Relaxed structures from a DFT study of the fcc Cu(111) / 7.5 S atoms per nm² / fcc Cu(111) junction

They can include metastable forms and reference structures, such as a clean host or a free molecule. Learned potentials proposed many of the starting structures, and made any amorphous part.

The stack (Cu125S5), relaxed in r2SCAN under constraints:
130
Lattice="8.7585 0 0 -4.3793 7.5851 0 0 0 34" pbc="T T F"
Cu 2.92 0 6.5
Cu 7.299 0 6.5
Cu 0.73 1.264 6.5
Cu 5.109 1.264 6.5
Cu -1.46 2.528 6.5
Cu 2.92 2.528 6.5
Cu 0.73 3.793 6.5
Cu 5.109 3.793 6.5
Cu -1.46 5.057 6.5
Cu 2.92 5.057 6.5
Cu -3.649 6.321 6.5
Cu 0.73 6.321 6.5
Cu 1.46 0 8.564
Cu 5.839 0 8.564
Cu -0.73 1.264 8.564
Cu 3.649 1.264 8.564
Cu 1.46 2.528 8.564
Cu 5.839 2.528 8.564
Cu -0.73 3.793 8.564
Cu 3.649 3.793 8.564
Cu -2.92 5.057 8.564
Cu 1.46 5.057 8.564
Cu -0.73 6.321 8.564
Cu 3.649 6.321 8.564
Cu 0.01 0 10.628
Cu 4.378 0.002 10.616
Cu 2.206 1.267 10.626
Cu 6.577 1.26 10.622
Cu 0.008 2.53 10.616
Cu 4.391 2.529 10.621
Cu -2.179 3.791 10.625
Cu 2.198 3.79 10.617
Cu 0 5.055 10.617
Cu 4.391 5.059 10.624
Cu -2.183 6.324 10.635
Cu 2.196 6.32 10.617
Cu 2.93 0.007 12.71
Cu 0.756 1.287 12.677
Cu 5.12 1.26 12.682
Cu -1.434 2.517 12.681
Cu 2.945 2.544 12.699
Cu 0.74 3.792 12.676
Cu 5.138 3.79 12.686
Cu 2.921 5.037 12.658
Cu -1.447 5.059 12.701
Cu -3.635 6.324 12.699
Cu 0.72 6.316 12.66
Cu 2.935 7.584 12.679
Cu 5.851 0.001 14.725
Cu 1.501 0.051 14.743
Cu 5.883 2.538 14.72
Cu -0.718 1.275 14.761
Cu 3.683 1.304 14.761
Cu 1.464 2.53 14.775
Cu -0.704 3.782 14.76
Cu 3.669 3.846 14.772
Cu 1.444 5.016 14.765
Cu -2.843 5.079 14.757
S 3.519 6.275 14.789
Cu -0.696 6.357 14.761
Cu 6.579 1.181 16.846
Cu -0.047 2.464 16.85
S 4.245 2.847 16.793
Cu 4.356 7.525 16.823
Cu 2.178 1.202 16.851
Cu 6.512 3.713 16.851
Cu 2.124 3.75 16.903
Cu -0.018 4.962 16.853
S -2.572 6.08 16.934
S 0.511 7.214 16.864
Cu 0.657 1.12 18.935
Cu 7.237 2.359 18.946
S 2.851 5.104 18.919
Cu 5.003 6.134 18.938
Cu -1.564 7.39 18.948
Cu 2.871 7.478 18.926
Cu 5.01 1.063 18.952
Cu 2.823 2.326 18.978
Cu 0.64 3.629 18.952
Cu 5.054 3.558 18.96
Cu -1.531 4.864 18.987
Cu 0.647 6.149 18.984
Cu 2.11 1.089 21.009
Cu 6.49 1.086 21.013
Cu 4.3 2.32 21.03
Cu -0.077 2.362 21.034
Cu 2.107 3.607 21.037
Cu 6.472 3.607 21.024
Cu -0.101 4.875 21.041
Cu 4.307 4.859 21.015
Cu -2.284 6.145 21.021
Cu 2.11 6.151 21.034
Cu -0.094 7.393 21.022
Cu 4.314 7.424 21.029
Cu 3.561 1.079 23.093
Cu 7.938 1.085 23.083
Cu 1.376 2.35 23.088
Cu 5.752 2.345 23.094
Cu -0.826 3.613 23.091
Cu 3.566 3.612 23.083
Cu 1.37 4.879 23.09
Cu 5.749 4.878 23.083
Cu -0.824 6.141 23.093
Cu 3.566 6.14 23.08
Cu -3.003 7.412 23.087
Cu 1.371 7.404 23.078
Cu 0.634 1.084 25.145
Cu 5.014 1.084 25.145
Cu 2.824 2.349 25.145
Cu 7.203 2.349 25.145
Cu 0.634 3.613 25.145
Cu 5.014 3.613 25.145
Cu -1.555 4.877 25.145
Cu 2.824 4.877 25.145
Cu 0.634 6.141 25.145
Cu 5.014 6.141 25.145
Cu -1.555 7.405 25.145
Cu 2.824 7.405 25.145
Cu 2.094 1.084 27.209
Cu 6.473 1.084 27.209
Cu -0.096 2.349 27.209
Cu 4.284 2.349 27.209
Cu 2.094 3.613 27.209
Cu 6.473 3.613 27.209
Cu -0.096 4.877 27.209
Cu 4.284 4.877 27.209
Cu -2.285 6.141 27.209
Cu 2.094 6.141 27.209
Cu -0.096 7.405 27.209
Cu 4.284 7.405 27.209

The stack (Cu125S5), relaxed in r2SCAN under constraints:
130
Lattice="8.7585 0 0 -4.3793 7.5851 0 0 0 34" pbc="T T F"
Cu 2.92 0 6.5
Cu 7.299 0 6.5
Cu 0.73 1.264 6.5
Cu 5.109 1.264 6.5
Cu -1.46 2.528 6.5
Cu 2.92 2.528 6.5
Cu 0.73 3.793 6.5
Cu 5.109 3.793 6.5
Cu -1.46 5.057 6.5
Cu 2.92 5.057 6.5
Cu -3.649 6.321 6.5
Cu 0.73 6.321 6.5
Cu 1.46 0 8.564
Cu 5.839 0 8.564
Cu -0.73 1.264 8.564
Cu 3.649 1.264 8.564
Cu 1.46 2.528 8.564
Cu 5.839 2.528 8.564
Cu -0.73 3.793 8.564
Cu 3.649 3.793 8.564
Cu -2.92 5.057 8.564
Cu 1.46 5.057 8.564
Cu -0.73 6.321 8.564
Cu 3.649 6.321 8.564
Cu 0.007 0.002 10.631
Cu 4.377 0.004 10.619
Cu 2.202 1.265 10.621
Cu 6.577 1.259 10.623
Cu 0.008 2.527 10.617
Cu 4.39 2.528 10.62
Cu -2.178 3.791 10.623
Cu 2.193 3.788 10.612
Cu -0.001 5.055 10.617
Cu 4.389 5.059 10.619
Cu -2.185 6.325 10.63
Cu 2.192 6.323 10.612
Cu 2.915 5.038 12.638
Cu 2.925 0.006 12.707
Cu 7.308 0.004 12.684
Cu 0.755 1.283 12.685
Cu 5.125 1.263 12.685
Cu -1.44 2.519 12.685
Cu 2.944 2.536 12.685
Cu 0.732 3.793 12.675
Cu 5.137 3.791 12.676
Cu -1.461 5.06 12.695
Cu -3.637 6.326 12.693
Cu 0.714 6.325 12.658
Cu 5.859 0.021 14.748
Cu 1.477 2.513 14.743
Cu 3.677 3.815 14.734
Cu 1.451 5.036 14.726
Cu -0.705 6.322 14.745
Cu 1.501 0.025 14.764
Cu -0.715 1.302 14.769
Cu 3.692 1.291 14.767
Cu 5.851 2.577 14.751
Cu -0.713 3.805 14.762
Cu -2.896 5.069 14.764
S 3.494 6.283 14.761
S 0.404 7.431 16.824
Cu 2.16 1.235 16.861
Cu 6.53 1.397 16.853
Cu -0.043 2.531 16.858
Cu 4.391 2.73 16.861
S 2.239 3.648 16.851
Cu -2.178 3.88 16.856
Cu 0.06 5.099 16.856
S -2.642 6.26 16.88
Cu 4.209 7.563 16.853
Cu 5.807 0.023 18.948
Cu -0.746 1.296 18.941
Cu 1.471 0.03 18.95
Cu 3.659 1.299 18.963
Cu 1.446 2.516 18.976
Cu 5.824 2.573 18.962
Cu -0.739 3.803 18.951
Cu 3.641 3.817 18.978
Cu 1.415 5.04 18.993
Cu 5.826 5.059 18.952
Cu -0.747 6.323 18.953
S 3.443 6.292 18.953
Cu 2.887 0.004 21.006
Cu 7.268 0.004 21.022
Cu 0.718 1.281 21.029
Cu 5.09 1.263 21.028
Cu 2.905 2.539 21.035
Cu 7.283 2.519 21.027
Cu 0.694 3.793 21.041
Cu 5.1 3.79 21.035
Cu -1.499 5.058 21.016
Cu 0.672 6.327 21.048
Cu 5.083 6.326 21.017
Cu 2.879 5.038 21.075
Cu 4.337 0.004 23.093
Cu 8.724 0.001 23.081
Cu 2.162 1.265 23.092
Cu 6.538 1.259 23.088
Cu -0.031 2.527 23.096
Cu 4.351 2.528 23.092
Cu 2.153 3.789 23.103
Cu 6.541 3.791 23.09
Cu -0.041 5.057 23.095
Cu 4.349 5.059 23.094
Cu -2.226 6.325 23.081
Cu 2.151 6.324 23.097
Cu 1.417 0.001 25.148
Cu 5.797 0.001 25.148
Cu 3.607 1.265 25.148
Cu 7.986 1.265 25.148
Cu 1.417 2.529 25.148
Cu 5.797 2.529 25.148
Cu -0.772 3.793 25.148
Cu 3.607 3.793 25.148
Cu 1.417 5.057 25.148
Cu 5.797 5.057 25.148
Cu -0.772 6.321 25.148
Cu 3.607 6.321 25.148
Cu 2.877 0.001 27.212
Cu 7.256 0.001 27.212
Cu 0.688 1.265 27.212
Cu 5.067 1.265 27.212
Cu 2.877 2.529 27.212
Cu 7.256 2.529 27.212
Cu 0.688 3.793 27.212
Cu 5.067 3.793 27.212
Cu -1.502 5.057 27.212
Cu 2.877 5.057 27.212
Cu 0.688 6.321 27.212
Cu 5.067 6.321 27.212

The stack (Cu125S5), relaxed in r2SCAN under constraints:
130
Lattice="8.7585 0 0 -4.3793 7.5851 0 0 0 34" pbc="T T F"
Cu 2.92 0 6.5
Cu 7.299 0 6.5
Cu 0.73 1.264 6.5
Cu 5.109 1.264 6.5
Cu -1.46 2.528 6.5
Cu 2.92 2.528 6.5
Cu 0.73 3.793 6.5
Cu 5.109 3.793 6.5
Cu -1.46 5.057 6.5
Cu 2.92 5.057 6.5
Cu -3.649 6.321 6.5
Cu 0.73 6.321 6.5
Cu 1.46 0 8.564
Cu 5.839 0 8.564
Cu -0.73 1.264 8.564
Cu 3.649 1.264 8.564
Cu 1.46 2.528 8.564
Cu 5.839 2.528 8.564
Cu -0.73 3.793 8.564
Cu 3.649 3.793 8.564
Cu -2.92 5.057 8.564
Cu 1.46 5.057 8.564
Cu -0.73 6.321 8.564
Cu 3.649 6.321 8.564
Cu 4.378 0.003 10.619
Cu 2.205 1.267 10.627
Cu 6.575 1.259 10.628
Cu 0.009 2.529 10.616
Cu 4.391 2.527 10.62
Cu -2.177 3.789 10.623
Cu 2.198 3.788 10.616
Cu 0.002 5.057 10.614
Cu 4.39 5.059 10.621
Cu -2.182 6.324 10.63
Cu 2.195 6.32 10.622
Cu -4.373 7.584 10.629
Cu 2.925 0.007 12.712
Cu 0.751 1.279 12.677
Cu 5.117 1.262 12.689
Cu -1.43 2.515 12.683
Cu 2.946 2.541 12.698
Cu 0.741 3.794 12.672
Cu 5.136 3.792 12.679
Cu 2.926 5.036 12.657
Cu -1.445 5.057 12.693
Cu -3.634 6.325 12.689
Cu 0.717 6.319 12.665
Cu 2.933 7.579 12.693
Cu 5.841 0.021 14.741
Cu 5.885 2.553 14.714
Cu 1.451 5.03 14.748
Cu -2.861 5.071 14.734
Cu 1.483 0.044 14.753
Cu -0.719 1.279 14.78
Cu 3.675 1.3 14.78
Cu 1.464 2.525 14.751
Cu -0.695 3.791 14.763
Cu 3.67 3.829 14.767
Cu -0.713 6.351 14.758
S 3.491 6.299 14.854
S 0.473 7.299 16.849
Cu 2.143 1.216 16.858
Cu 6.554 1.289 16.856
Cu -0.038 2.501 16.858
S 4.233 2.928 16.862
Cu 2.103 3.746 16.859
Cu 6.538 3.764 16.857
Cu 0.048 5.038 16.857
S -2.501 6.085 16.867
Cu 4.315 7.496 16.856
Cu -0.727 1.276 18.934
Cu 3.667 1.299 18.939
S 3.477 6.303 18.861
Cu 1.476 0.042 18.961
Cu 5.828 0.019 18.969
Cu 1.457 2.523 18.964
Cu 5.878 2.551 18.999
Cu -0.7 3.788 18.952
Cu 3.662 3.83 18.953
Cu 1.444 5.029 18.969
Cu -2.868 5.066 18.986
Cu -0.722 6.348 18.954
Cu 2.918 0.005 21.003
Cu 0.744 1.276 21.037
Cu 5.11 1.26 21.026
Cu -1.437 2.512 21.031
Cu 2.938 2.539 21.02
Cu 0.734 3.791 21.044
Cu 5.129 3.789 21.037
Cu -1.452 5.054 21.023
Cu -3.641 6.322 21.027
Cu 0.709 6.317 21.049
Cu 2.925 7.576 21.02
Cu 2.919 5.034 21.06
Cu 4.371 0.001 23.096
Cu 2.197 1.264 23.089
Cu 6.568 1.256 23.086
Cu 0.002 2.526 23.099
Cu 4.385 2.524 23.095
Cu -2.184 3.786 23.093
Cu 2.191 3.786 23.1
Cu -0.005 5.054 23.101
Cu 4.383 5.056 23.095
Cu -2.189 6.321 23.086
Cu 2.188 6.317 23.093
Cu 4.378 7.581 23.086
Cu 3.642 1.261 25.151
Cu 8.022 1.261 25.151
Cu 1.453 2.526 25.151
Cu 5.832 2.526 25.151
Cu -0.737 3.79 25.151
Cu 3.642 3.79 25.151
Cu 1.453 5.054 25.151
Cu 5.832 5.054 25.151
Cu -0.737 6.318 25.151
Cu 3.642 6.318 25.151
Cu -2.926 7.582 25.151
Cu 1.453 7.582 25.151
Cu 0.723 1.261 27.215
Cu 5.102 1.261 27.215
Cu 2.913 2.526 27.215
Cu 7.292 2.526 27.215
Cu 0.723 3.79 27.215
Cu 5.102 3.79 27.215
Cu -1.467 5.054 27.215
Cu 2.913 5.054 27.215
Cu 0.723 6.318 27.215
Cu 5.102 6.318 27.215
Cu -1.467 7.582 27.215
Cu 2.913 7.582 27.215

The stack (Cu125S5), relaxed in r2SCAN under constraints:
130
Lattice="8.7585 0 0 -4.3793 7.5851 0 0 0 34" pbc="T T F"
Cu 2.92 0 6.5
Cu 7.299 0 6.5
Cu 0.73 1.264 6.5
Cu 5.109 1.264 6.5
Cu -1.46 2.528 6.5
Cu 2.92 2.528 6.5
Cu 0.73 3.793 6.5
Cu 5.109 3.793 6.5
Cu -1.46 5.057 6.5
Cu 2.92 5.057 6.5
Cu -3.649 6.321 6.5
Cu 0.73 6.321 6.5
Cu 1.46 0 8.564
Cu 5.839 0 8.564
Cu -0.73 1.264 8.564
Cu 3.649 1.264 8.564
Cu 1.46 2.528 8.564
Cu 5.839 2.528 8.564
Cu -0.73 3.793 8.564
Cu 3.649 3.793 8.564
Cu -2.92 5.057 8.564
Cu 1.46 5.057 8.564
Cu -0.73 6.321 8.564
Cu 3.649 6.321 8.564
Cu -0.002 0.01 10.628
Cu 4.379 0 10.626
Cu 2.194 1.266 10.635
Cu 6.572 1.255 10.637
Cu 0.009 2.53 10.627
Cu 4.385 2.516 10.616
Cu -2.178 3.784 10.612
Cu 2.199 3.792 10.622
Cu 0.004 5.053 10.615
Cu 4.384 5.058 10.61
Cu -2.172 6.322 10.608
Cu 2.197 6.324 10.635
Cu 5.115 3.78 12.642
Cu -3.617 6.334 12.622
Cu 2.924 0 12.711
Cu 5.109 1.25 12.7
Cu 0.736 1.281 12.708
Cu -1.442 2.51 12.69
Cu 2.935 2.529 12.7
Cu 0.752 3.803 12.686
Cu -1.457 5.05 12.67
Cu 2.94 5.055 12.682
Cu 0.721 6.314 12.678
Cu 2.925 7.572 12.727
Cu 5.818 2.56 14.698
Cu -0.727 3.799 14.717
Cu 3.652 3.777 14.732
Cu 5.809 5.082 14.654
Cu 1.454 0.007 14.764
Cu 5.758 0.018 14.791
Cu 3.619 1.248 14.823
Cu 7.994 1.267 14.818
Cu 1.473 2.549 14.764
Cu 1.493 5.054 14.773
Cu -0.729 6.259 14.751
S 3.64 6.428 14.949
Cu 1.967 1.315 16.875
Cu 6.166 1.327 16.884
S -0.496 2.36 16.898
S 4.646 3.268 16.877
Cu 2.375 3.762 16.882
Cu -2.094 4.223 16.856
Cu 0.235 4.847 16.863
Cu 2.242 6.375 16.877
Cu -0.084 7.388 16.876
S -2.247 6.576 16.989
Cu 3.635 1.301 18.941
S 3.556 6.39 18.866
Cu 5.765 0.048 18.978
Cu 1.47 0.068 19.029
Cu 7.992 1.28 18.974
Cu 1.468 2.578 18.997
Cu -0.736 3.826 19.032
Cu 3.647 3.829 19.038
Cu 1.464 5.071 18.976
Cu -0.735 6.303 19.016
Cu 5.819 2.59 19.058
Cu -2.943 5.116 19.074
Cu 0.006 0.043 21.076
Cu 4.371 0.036 21.057
Cu 2.184 1.295 21.06
Cu 6.553 1.311 21.076
Cu -0.016 2.546 21.07
Cu 4.357 2.559 21.088
Cu -2.196 3.839 21.088
Cu 2.173 3.812 21.086
Cu 0.01 5.088 21.067
Cu 4.378 5.074 21.117
Cu -2.179 6.359 21.111
Cu 2.196 6.358 21.064
Cu 2.927 0.038 23.146
Cu 7.3 0.034 23.131
Cu 0.732 1.296 23.142
Cu 5.11 1.294 23.139
Cu -1.462 2.564 23.144
Cu 2.914 2.554 23.145
Cu 0.725 3.821 23.136
Cu 2.914 5.089 23.142
Cu -3.653 6.355 23.144
Cu 0.736 6.356 23.123
Cu 5.111 3.819 23.157
Cu -1.45 5.088 23.152
Cu 1.467 0.03 25.2
Cu 5.847 0.03 25.2
Cu -0.722 1.295 25.2
Cu 3.657 1.295 25.2
Cu 1.467 2.559 25.2
Cu 5.847 2.559 25.2
Cu -0.722 3.823 25.2
Cu 3.657 3.823 25.2
Cu -2.912 5.087 25.2
Cu 1.467 5.087 25.2
Cu -0.722 6.351 25.2
Cu 3.657 6.351 25.2
Cu 0.008 0.03 27.264
Cu 4.387 0.03 27.264
Cu 2.197 1.295 27.264
Cu 6.576 1.295 27.264
Cu 0.008 2.559 27.264
Cu 4.387 2.559 27.264
Cu -2.182 3.823 27.264
Cu 2.197 3.823 27.264
Cu 0.008 5.087 27.264
Cu 4.387 5.087 27.264
Cu -2.182 6.351 27.264
Cu 2.197 6.351 27.264

The stack (Cu125S5), relaxed in r2SCAN under constraints:
130
Lattice="8.7585 0 0 -4.3793 7.5851 0 0 0 34" pbc="T T F"
Cu 2.92 0 6.5
Cu 7.299 0 6.5
Cu 0.73 1.264 6.5
Cu 5.109 1.264 6.5
Cu -1.46 2.528 6.5
Cu 2.92 2.528 6.5
Cu 0.73 3.793 6.5
Cu 5.109 3.793 6.5
Cu -1.46 5.057 6.5
Cu 2.92 5.057 6.5
Cu -3.649 6.321 6.5
Cu 0.73 6.321 6.5
Cu 1.46 0 8.564
Cu 5.839 0 8.564
Cu -0.73 1.264 8.564
Cu 3.649 1.264 8.564
Cu 1.46 2.528 8.564
Cu 5.839 2.528 8.564
Cu -0.73 3.793 8.564
Cu 3.649 3.793 8.564
Cu -2.92 5.057 8.564
Cu 1.46 5.057 8.564
Cu -0.73 6.321 8.564
Cu 3.649 6.321 8.564
Cu 0.008 0.002 10.62
Cu 4.381 0.002 10.614
Cu 2.199 1.267 10.622
Cu 6.573 1.26 10.62
Cu 0.012 2.533 10.618
Cu 4.39 2.519 10.624
Cu -2.18 3.793 10.624
Cu 2.202 3.792 10.622
Cu 0.002 5.058 10.61
Cu 4.386 5.056 10.628
Cu -2.184 6.322 10.633
Cu 2.197 6.315 10.625
Cu 2.931 0.012 12.694
Cu 7.306 0.004 12.672
Cu 0.746 1.28 12.675
Cu 5.123 1.254 12.701
Cu -1.437 2.518 12.676
Cu 2.943 2.532 12.695
Cu 0.745 3.81 12.673
Cu 5.127 3.768 12.673
Cu -1.446 5.055 12.69
Cu 2.918 5.055 12.696
Cu -3.632 6.323 12.676
Cu 0.719 6.331 12.67
Cu 1.484 0.011 14.743
Cu 5.841 0.01 14.733
Cu 1.441 2.537 14.714
Cu 1.414 5.051 14.725
Cu -0.71 1.253 14.771
Cu 3.657 1.282 14.787
Cu 5.865 2.489 14.752
Cu -0.736 3.773 14.756
Cu 3.655 3.797 14.774
Cu -2.875 4.988 14.761
S 3.89 6.2 14.823
Cu -0.722 6.332 14.756
S -1.864 7.239 16.848
Cu 5.234 1.131 16.851
Cu 0.803 1.276 16.85
Cu -1.385 2.473 16.851
S 2.986 2.91 16.854
Cu 5.185 3.65 16.852
Cu 0.765 3.794 16.851
Cu -1.505 4.985 16.851
S 1.185 6.144 16.854
Cu 3.122 7.456 16.851
Cu -0.705 1.253 18.93
Cu 3.662 1.283 18.917
Cu -0.732 3.773 18.946
Cu 3.66 3.798 18.93
Cu -2.87 4.989 18.942
S 3.895 6.203 18.88
Cu -0.717 6.331 18.944
Cu 1.49 0.01 18.957
Cu 5.846 0.01 18.97
Cu 1.446 2.536 18.987
Cu 5.87 2.489 18.95
Cu 1.419 5.05 18.979
Cu 2.937 0.011 21.007
Cu 7.311 0.004 21.03
Cu 0.752 1.28 21.026
Cu 5.128 1.254 21.002
Cu -1.432 2.518 21.026
Cu 2.948 2.532 21.008
Cu 0.75 3.809 21.029
Cu 5.132 3.768 21.03
Cu -1.441 5.055 21.012
Cu 2.923 5.055 21.007
Cu -3.627 6.324 21.026
Cu 0.724 6.331 21.032
Cu 0.014 0.002 23.082
Cu 4.386 0.002 23.088
Cu 2.205 1.267 23.08
Cu 6.579 1.259 23.082
Cu 0.018 2.533 23.084
Cu 4.395 2.519 23.079
Cu -2.174 3.793 23.079
Cu 2.207 3.792 23.08
Cu 0.007 5.057 23.092
Cu 4.392 5.056 23.075
Cu -2.178 6.322 23.069
Cu 2.203 6.315 23.077
Cu 1.466 0 25.138
Cu 5.845 0 25.138
Cu -0.724 1.264 25.138
Cu 3.655 1.264 25.138
Cu 1.466 2.528 25.138
Cu 5.845 2.528 25.138
Cu -0.724 3.792 25.138
Cu 3.655 3.792 25.138
Cu -2.914 5.057 25.138
Cu 1.466 5.057 25.138
Cu -0.724 6.321 25.138
Cu 3.655 6.321 25.138
Cu 2.925 0 27.202
Cu 7.305 0 27.202
Cu 0.736 1.264 27.202
Cu 5.115 1.264 27.202
Cu -1.454 2.528 27.202
Cu 2.925 2.528 27.202
Cu 0.736 3.792 27.202
Cu 5.115 3.792 27.202
Cu -1.454 5.057 27.202
Cu 2.925 5.057 27.202
Cu -3.643 6.321 27.202
Cu 0.736 6.321 27.202

The stack (Cu124S5), relaxed in r2SCAN under constraints:
129
Lattice="8.7585 0 0 -4.3793 7.5851 0 0 0 34" pbc="T T F"
Cu 2.92 0 6.5
Cu 7.299 0 6.5
Cu 0.73 1.264 6.5
Cu 5.109 1.264 6.5
Cu -1.46 2.528 6.5
Cu 2.92 2.528 6.5
Cu 0.73 3.793 6.5
Cu 5.109 3.793 6.5
Cu -1.46 5.057 6.5
Cu 2.92 5.057 6.5
Cu -3.649 6.321 6.5
Cu 0.73 6.321 6.5
Cu 1.46 0 8.564
Cu 5.839 0 8.564
Cu -0.73 1.264 8.564
Cu 3.649 1.264 8.564
Cu 1.46 2.528 8.564
Cu 5.839 2.528 8.564
Cu -0.73 3.793 8.564
Cu 3.649 3.793 8.564
Cu -2.92 5.057 8.564
Cu 1.46 5.057 8.564
Cu -0.73 6.321 8.564
Cu 3.649 6.321 8.564
Cu 2.196 1.266 10.62
Cu 6.582 1.261 10.624
Cu 0.011 2.533 10.618
Cu 4.385 2.524 10.616
Cu -2.173 3.779 10.619
Cu 2.202 3.8 10.632
Cu 0.008 5.057 10.622
Cu 4.394 5.051 10.622
Cu -2.179 6.319 10.611
Cu 2.204 6.325 10.63
Cu -4.372 7.583 10.63
Cu -0.003 7.584 10.611
Cu 2.921 0 12.683
Cu 7.321 0.018 12.71
Cu 5.115 1.242 12.659
Cu 0.733 1.278 12.686
Cu -1.421 2.505 12.706
Cu 2.933 2.521 12.686
Cu 0.749 3.812 12.69
Cu 5.136 3.766 12.667
Cu -1.459 5.051 12.672
Cu 2.949 5.061 12.687
Cu -3.613 6.313 12.66
Cu 0.734 6.325 12.666
Cu 5.835 0.013 14.742
Cu 5.849 2.491 14.676
Cu 1.419 2.557 14.725
Cu -0.743 3.802 14.719
Cu -0.695 6.327 14.725
Cu -2.907 7.573 14.708
Cu 3.65 1.244 14.779
Cu 3.653 3.718 14.755
Cu 5.826 5.03 14.776
Cu 1.459 5.075 14.768
S 3.696 6.211 14.847
Cu 8.021 1.274 14.914
S 0.976 1.136 16.773
Cu 2.778 2.558 16.817
Cu 5.058 3.406 16.813
Cu 0.622 4.008 16.823
S -1.757 4.785 16.81
Cu 2.981 5.073 16.819
Cu 0.803 6.513 16.822
Cu -1.525 7.382 16.816
S 6.364 1.256 16.855
Cu 7.993 1.275 18.728
S 3.764 6.215 18.75
Cu 5.816 5.028 18.833
Cu 5.807 0.016 18.905
Cu 3.617 1.244 18.852
Cu 1.397 2.56 18.899
Cu 3.624 3.715 18.875
Cu -0.77 3.805 18.907
Cu 1.447 5.077 18.879
Cu -0.716 6.331 18.902
Cu -2.945 7.581 18.9
Cu 5.824 2.493 18.961
Cu 4.367 0.004 20.945
Cu 8.724 0.033 20.944
Cu 2.166 1.258 20.946
Cu -0.052 2.51 20.908
Cu 4.336 5.066 20.927
Cu -2.202 6.321 20.946
Cu 6.55 1.27 20.962
Cu 4.34 2.528 20.956
Cu 2.146 3.775 20.963
Cu 6.531 3.813 20.955
Cu -0.017 5.05 20.956
Cu 2.154 6.325 20.967
Cu 2.906 0.002 23.008
Cu 7.282 0.001 23.009
Cu 0.709 1.27 23.005
Cu 5.09 1.268 23.013
Cu 2.898 2.524 23.015
Cu 7.279 2.536 23.012
Cu 0.7 3.783 23.009
Cu 5.081 3.803 23.003
Cu -1.479 5.062 23.011
Cu 2.898 5.055 23.003
Cu 0.709 6.318 23.013
Cu 5.085 6.325 22.995
Cu 1.449 0.002 25.065
Cu 5.828 0.002 25.065
Cu 3.639 1.266 25.065
Cu 8.018 1.266 25.065
Cu 1.449 2.53 25.065
Cu 5.828 2.53 25.065
Cu -0.741 3.794 25.065
Cu 3.639 3.794 25.065
Cu 1.449 5.059 25.065
Cu 5.828 5.059 25.065
Cu -0.741 6.323 25.065
Cu 3.639 6.323 25.065
Cu 4.368 0.002 27.129
Cu 8.748 0.002 27.129
Cu 2.179 1.266 27.129
Cu 6.558 1.266 27.129
Cu -0.011 2.53 27.129
Cu 4.368 2.53 27.129
Cu 2.179 3.794 27.129
Cu 6.558 3.794 27.129
Cu -0.011 5.059 27.129
Cu 4.368 5.059 27.129
Cu -2.2 6.323 27.129
Cu 2.179 6.323 27.129
